Relaxed structures: Pm-3m TmIn3(100) on Fm-3m PbSe(100)

1 cell of TmIn3(100) on 1 of PbSe(100), with [001] along [011]; the film is strained by −4.6% and −4.6% in the plane and +4.7% along its normal. The learned potential PET-MAD placed the film on the substrate, for up to three pairs of terminations. DFT then relaxed up to 6 Å on each side of the interface, with the rest of the substrate held and the rest of the film rigid, and the same atoms of each slab alone.

The interface (9 In, 8 Pb, 8 Se and 3 Tm atoms), relaxed in r2SCAN+rVV10:
28
Lattice="4.3452 0 0 0 4.3452 0 0 0 50.4" pbc="T T F"
Se 4.343 4.338 6.843
Pb 2.167 2.171 6.864
Pb 4.342 0 9.741
Se 2.168 2.169 9.748
Se 0 0 12.95
Pb 2.173 2.173 12.95
Pb 0 0 16.022
Se 2.173 2.173 16.022
Se 0 0 19.095
Pb 2.173 2.173 19.095
Pb 0 0 22.168
Se 2.173 2.173 22.168
Se 4.336 0.006 25.196
Pb 2.161 2.18 25.171
Pb 4.321 0.012 28.43
Se 2.147 2.184 28.426
Tm 2.144 2.183 31.184
In 4.316 0.01 31.495
In 2.143 0.01 33.697
In 4.316 2.183 33.697
In 4.315 0.011 36.136
Tm 2.143 2.183 36.088
In 2.143 0.01 38.473
In 4.315 2.183 38.473
Tm 2.143 2.181 40.825
In 4.315 0.009 40.975
In 2.145 0.008 43.44
In 4.317 2.179 43.439

The strained slab of Pm-3m TmIn3(100) alone (9 In and 3 Tm atoms), relaxed in r2SCAN+rVV10:
12
Lattice="4.3452 0 0 0 4.3452 0 0 0 25.6" pbc="T T F"
In 4.311 0.011 6.769
Tm 2.139 2.183 6.947
In 2.139 0.01 9.207
In 4.311 2.183 9.207
In 4.312 0.011 11.611
Tm 2.139 2.183 11.589
In 2.14 0.01 13.971
In 4.312 2.183 13.971
Tm 2.14 2.181 16.323
In 4.312 0.009 16.473
In 2.142 0.008 18.937
In 4.314 2.179 18.937

The interface (9 In, 8 Pb, 8 Se and 3 Tm atoms), relaxed in r2SCAN+rVV10:
28
Lattice="4.3452 0 0 0 4.3452 0 0 0 50.4" pbc="T T F"
Se 4.343 4.338 6.836
Pb 2.167 2.171 6.857
Pb 4.342 0 9.734
Se 2.168 2.169 9.741
Se 0 0 12.943
Pb 2.173 2.173 12.943
Pb 0 0 16.015
Se 2.173 2.173 16.015
Se 0 0 19.088
Pb 2.173 2.173 19.088
Pb 0 0 22.16
Se 2.173 2.173 22.16
Pb 2.172 2.158 25.232
Se 4.344 4.331 25.258
Se 2.174 2.143 28.284
Pb 4.343 4.324 28.332
In 2.178 2.104 31.2
In 0.005 4.276 31.469
In 0.005 2.094 33.715
Tm 2.177 4.266 33.836
In 2.177 2.094 36.187
In 0.005 4.266 36.199
In 0.005 2.093 38.568
Tm 2.177 4.265 38.568
In 2.174 2.093 40.994
In 0.002 4.264 40.993
Tm 2.172 4.266 43.346
In 4.345 2.093 43.473

The strained slab of Pm-3m TmIn3(100) alone (9 In and 3 Tm atoms), relaxed in r2SCAN+rVV10:
12
Lattice="4.3452 0 0 0 4.3452 0 0 0 25.6" pbc="T T F"
In 2.179 2.089 6.785
In 0.007 4.261 6.785
In 0.006 2.09 9.131
Tm 2.179 4.262 9.338
In 2.179 2.09 11.654
In 0.006 4.262 11.654
In 0.007 2.09 14.03
Tm 2.179 4.263 14.03
In 2.176 2.09 16.455
In 0.004 4.262 16.454
Tm 2.174 4.263 18.807
In 0.001 2.09 18.934
